Relaxed structures: P-3m1 TiSe2(0001) on P63/mmc GaS(0001)

1 cell of TiSe2(0001) on 1 of GaS(0001), with [2-1-10] along [11-20]; the film is strained by +0.9% and +0.9% in the plane and −0.1% along its normal. The learned potential PET-MAD placed the film on the substrate, for up to three pairs of terminations. DFT then relaxed up to 6 Å on each side of the interface, with the rest of the substrate held and the rest of the film rigid, and the same atoms of each slab alone.

The interface (6 Ga, 6 S, 4 Se and 2 Ti atoms), relaxed in r2SCAN+rVV10:
18
Lattice="3.5784 0 0 -1.7892 3.099 0 0 0 46.08" pbc="T T F"
S 0 2.069 6.975
Ga 1.789 1.036 8.056
Ga 1.791 1.032 10.501
S 0 2.066 11.578
S 1.789 1.033 14.729
Ga 0 2.066 15.802
Ga 0 2.066 18.239
S 1.789 1.033 19.313
S 0 2.066 22.464
Ga 1.787 1.034 23.54
Ga 1.79 1.028 25.984
S -0.001 2.06 27.052
Se -1.777 3.089 30.142
Ti 1.814 1.018 31.647
Se 0.011 2.058 33.156
Se -1.766 3.09 36.091
Ti 1.807 1.01 37.599
Se 0.024 2.054 39.105

The strained slab of P-3m1 TiSe2(0001) alone (4 Se and 2 Ti atoms), relaxed in r2SCAN+rVV10:
6
Lattice="3.5784 0 0 -1.7892 3.099 0 0 0 22.4" pbc="T T F"
Se -1.772 3.09 6.602
Ti 1.806 1.023 8.113
Se 0.021 2.055 9.618
Se -1.766 3.09 12.665
Ti 1.807 1.01 14.174
Se 0.024 2.054 15.679
